Relaxed structures: Cmcm BaZnOS(110) on F-43m SiC(110)

2 cells of BaZnOS(110) on 6 of SiC(110), with [001] along [1-10]; the film is strained by +0.9% and −2.8% in the plane and +1.0% along its normal. The learned potential PET-MAD placed the film on the substrate, for up to three pairs of terminations. DFT then relaxed up to 6 Å on each side of the interface, with the rest of the substrate held and the rest of the film rigid, and the same atoms of each slab alone.

The interface (20 Ba, 72 C, 20 O, 20 S, 72 Si and 20 Zn atoms), relaxed in r2SCAN+rVV10:
224
Lattice="6.1523 0 0 0 13.051 0 0 0 50.4" pbc="T T F"
C 3.074 1.129 6.877
C 6.15 1.129 6.877
C 3.074 5.479 6.877
C 6.15 5.479 6.877
C 3.074 9.83 6.877
C 6.15 9.83 6.877
Si 1.534 1.952 7.114
Si 4.611 1.952 7.114
Si 1.534 6.303 7.114
Si 4.611 6.303 7.114
Si 1.534 10.653 7.114
Si 4.611 10.653 7.114
Si 3.075 0.003 8.346
Si 6.151 0.003 8.346
Si 3.075 4.353 8.346
Si 6.151 4.353 8.346
Si 3.075 8.703 8.346
Si 6.151 8.703 8.346
C 1.536 3.291 8.384
C 4.612 3.291 8.384
C 1.536 7.641 8.384
C 4.612 7.641 8.384
C 1.536 11.992 8.384
C 4.612 11.992 8.384
C 3.075 1.084 9.928
C 6.151 1.084 9.928
C 3.075 5.435 9.928
C 6.151 5.435 9.928
C 3.075 9.785 9.928
C 6.151 9.785 9.928
Si 1.537 2.173 9.954
Si 4.613 2.173 9.954
Si 1.537 6.523 9.954
Si 4.613 6.523 9.954
Si 1.537 10.873 9.954
Si 4.613 10.873 9.954
Si 3.075 0.003 11.469
Si 6.151 0.003 11.469
C 1.536 3.267 11.473
C 4.613 3.267 11.473
Si 3.075 4.353 11.469
Si 6.151 4.353 11.469
C 1.536 7.617 11.473
C 4.613 7.617 11.473
Si 3.075 8.703 11.469
Si 6.151 8.703 11.469
C 1.536 11.967 11.473
C 4.613 11.967 11.473
C 0 1.088 13.007
C 3.076 1.088 13.007
Si 1.538 2.175 13.007
Si 4.614 2.175 13.007
C 0 5.438 13.007
C 3.076 5.438 13.007
Si 1.538 6.526 13.007
Si 4.614 6.526 13.007
C 0 9.788 13.007
C 3.076 9.788 13.007
Si 1.538 10.876 13.007
Si 4.614 10.876 13.007
Si 0 0 14.545
Si 3.076 0 14.545
C 1.538 3.263 14.545
C 4.614 3.263 14.545
Si 0 4.35 14.545
Si 3.076 4.35 14.545
C 1.538 7.613 14.545
C 4.614 7.613 14.545
Si 0 8.701 14.545
Si 3.076 8.701 14.545
C 1.538 11.963 14.545
C 4.614 11.963 14.545
C 0 1.088 16.083
C 3.076 1.088 16.083
Si 1.538 2.175 16.083
Si 4.614 2.175 16.083
C 0 5.438 16.083
C 3.076 5.438 16.083
Si 1.538 6.526 16.083
Si 4.614 6.526 16.083
C 0 9.788 16.083
C 3.076 9.788 16.083
Si 1.538 10.876 16.083
Si 4.614 10.876 16.083
Si 0 0 17.622
Si 3.076 0 17.622
C 1.538 3.263 17.622
C 4.614 3.263 17.622
Si 0 4.35 17.622
Si 3.076 4.35 17.622
C 1.538 7.613 17.622
C 4.614 7.613 17.622
Si 0 8.701 17.622
Si 3.076 8.701 17.622
C 1.538 11.963 17.622
C 4.614 11.963 17.622
C 3.078 9.792 19.148
C 6.151 9.794 19.147
Si 4.614 10.888 19.146
C 0.001 1.098 19.165
C 3.076 1.097 19.164
Si 1.539 2.186 19.179
Si 4.614 2.186 19.169
C 0.001 5.423 19.176
C 3.076 5.425 19.174
Si 1.538 6.503 19.154
Si 4.615 6.504 19.162
Si 1.539 10.889 19.163
Si 3.078 8.669 20.643
Si 6.15 8.671 20.642
Si 0.006 0.024 20.714
Si 3.072 0.026 20.714
C 1.538 3.26 20.743
C 4.615 3.263 20.709
Si 0.001 4.347 20.744
Si 3.077 4.347 20.742
C 1.536 7.596 20.688
C 4.615 7.583 20.706
C 1.539 11.976 20.688
C 4.615 11.987 20.653
Si 4.614 10.879 22.136
Si 1.538 6.506 22.244
C 0.002 9.821 22.157
C 3.074 9.819 22.156
Si 1.538 10.902 22.243
C 3.079 1.075 22.291
C 6.15 1.076 22.289
Si 1.538 2.167 22.315
Si 4.614 2.193 22.287
C 3.063 5.449 22.31
C 0.011 5.45 22.311
Si 4.613 6.499 22.307
Si 3.102 8.578 23.468
Si 6.125 8.578 23.468
C 4.614 11.926 23.627
C 4.613 3.347 23.729
C 4.614 7.71 23.802
C 1.537 7.753 23.759
C 1.539 11.877 23.782
Si 0.022 12.904 23.764
Si 3.055 12.905 23.765
C 1.538 3.244 23.859
Si 0.01 4.33 23.89
Si 3.065 4.33 23.89
Zn 4.601 10.809 25.127
O 3.159 0.643 25.241
O 6.07 0.643 25.239
Zn 4.616 2.047 25.181
O 0.09 5.266 25.25
O 2.98 5.267 25.249
Zn 1.539 1.757 25.257
Zn 1.535 6.613 25.377
Ba 4.609 6.445 26.922
S 4.605 9.665 26.903
S 4.602 3.215 27.089
Ba 1.527 10.792 27.144
Ba 1.528 4.09 27.344
S 1.531 7.451 27.673
Ba 4.601 0.3 27.939
S 1.527 1.085 28.093
Zn 4.603 3.793 29.224
Zn 4.597 10.243 29.16
O 0.017 11.383 29.379
O 3.016 11.371 29.372
O 0.044 4.852 29.531
O 3.009 4.851 29.536
Zn 1.528 6.116 29.735
Zn 1.521 12.626 29.803
S 4.602 1.983 30.611
S 4.602 8.508 30.611
Ba 1.525 3.026 30.926
Ba 1.525 9.552 30.926
Ba 4.601 5.571 31.736
Ba 4.601 12.096 31.736
S 1.523 0.089 32.052
S 1.523 6.615 32.052
Zn 4.601 2.561 32.856
Zn 4.601 9.087 32.856
O 3.063 3.739 33.229
O 6.138 3.738 33.23
O 3.063 10.264 33.229
O 6.138 10.264 33.23
Zn 1.525 4.916 33.605
Zn 1.525 11.442 33.605
S 4.602 0.863 34.409
S 4.602 7.389 34.409
Ba 1.525 1.907 34.725
Ba 1.525 8.433 34.725
Ba 4.601 4.451 35.535
Ba 4.601 10.977 35.535
S 1.523 5.496 35.851
S 1.523 12.021 35.851
Zn 4.601 1.442 36.654
Zn 4.601 7.967 36.654
O 3.063 2.62 37.028
O 6.138 2.619 37.029
O 3.063 9.145 37.028
O 6.138 9.144 37.029
Zn 1.525 3.797 37.403
Zn 1.525 10.322 37.403
S 4.599 6.229 38.178
S 4.599 12.754 38.178
Ba 1.523 0.764 38.525
Ba 1.523 7.29 38.525
Ba 4.599 3.295 39.319
Ba 4.599 9.821 39.319
S 1.522 4.311 39.678
S 1.522 10.836 39.678
Zn 4.6 0.195 40.436
Zn 4.6 6.721 40.436
O 3.08 1.43 40.775
O 6.118 1.431 40.777
O 3.08 7.956 40.775
O 6.118 7.957 40.777
Zn 1.526 2.566 41.255
Zn 1.526 9.091 41.255
S 4.599 5.251 42.196
S 4.599 11.777 42.196
Ba 1.521 5.995 42.285
Ba 1.521 12.52 42.285
Ba 4.602 2.236 42.953
Ba 4.602 8.761 42.953
S 1.524 2.777 43.518
S 1.524 9.302 43.518

The strained slab of Cmcm BaZnOS(110) alone (20 Ba, 20 O, 20 S and 20 Zn atoms), relaxed in r2SCAN+rVV10:
80
Lattice="6.1523 0 0 0 13.051 0 0 0 32" pbc="T T F"
Zn 4.6 4.978 7.022
Zn 4.6 11.503 7.022
O 0.006 5.91 7.38
O 3.043 5.911 7.383
O 0.006 12.435 7.38
O 3.043 12.436 7.383
Zn 1.524 0.407 7.636
Zn 1.524 6.933 7.636
S 4.6 3.034 8.17
S 4.6 9.559 8.17
Ba 1.524 4.064 8.601
Ba 1.524 10.589 8.601
Ba 4.6 0.265 9.461
Ba 4.6 6.791 9.461
S 1.524 1.253 9.765
S 1.524 7.778 9.765
Zn 4.6 3.685 10.451
Zn 4.6 10.211 10.451
O 3.054 4.834 10.879
O 6.147 4.833 10.878
O 3.054 11.359 10.879
O 6.147 11.359 10.878
Zn 1.524 6.014 11.257
Zn 1.524 12.54 11.257
S 4.601 1.976 12.069
S 4.601 8.501 12.069
Ba 1.524 3.02 12.385
Ba 1.524 9.545 12.385
Ba 4.6 5.564 13.195
Ba 4.6 12.089 13.195
S 1.522 0.083 13.511
S 1.522 6.608 13.511
Zn 4.6 2.554 14.315
Zn 4.6 9.08 14.315
O 3.062 3.732 14.688
O 6.137 3.731 14.689
O 3.062 10.258 14.688
O 6.137 10.257 14.689
Zn 1.524 4.909 15.064
Zn 1.524 11.435 15.064
S 4.601 0.857 15.868
S 4.601 7.382 15.868
Ba 1.524 1.9 16.184
Ba 1.524 8.426 16.184
Ba 4.6 4.444 16.993
Ba 4.6 10.97 16.993
S 1.522 5.489 17.31
S 1.522 12.014 17.31
Zn 4.6 1.435 18.113
Zn 4.6 7.961 18.113
O 3.062 2.613 18.487
O 6.137 2.612 18.488
O 3.062 9.138 18.487
O 6.137 9.137 18.488
Zn 1.524 3.79 18.862
Zn 1.524 10.316 18.862
S 4.598 6.222 19.637
S 4.598 12.748 19.637
Ba 1.522 0.757 19.984
Ba 1.522 7.283 19.984
Ba 4.598 3.288 20.778
Ba 4.598 9.814 20.778
S 1.52 4.304 21.136
S 1.52 10.83 21.136
Zn 4.599 0.189 21.895
Zn 4.599 6.714 21.895
O 3.078 1.424 22.234
O 6.117 1.424 22.236
O 3.078 7.949 22.234
O 6.117 7.95 22.236
Zn 1.524 2.559 22.713
Zn 1.524 9.085 22.713
S 4.598 5.244 23.655
Ba 1.52 5.988 23.744
S 4.598 11.77 23.655
Ba 1.52 12.513 23.744
Ba 4.601 2.229 24.412
Ba 4.601 8.754 24.412
S 1.522 2.77 24.977
S 1.522 9.296 24.977
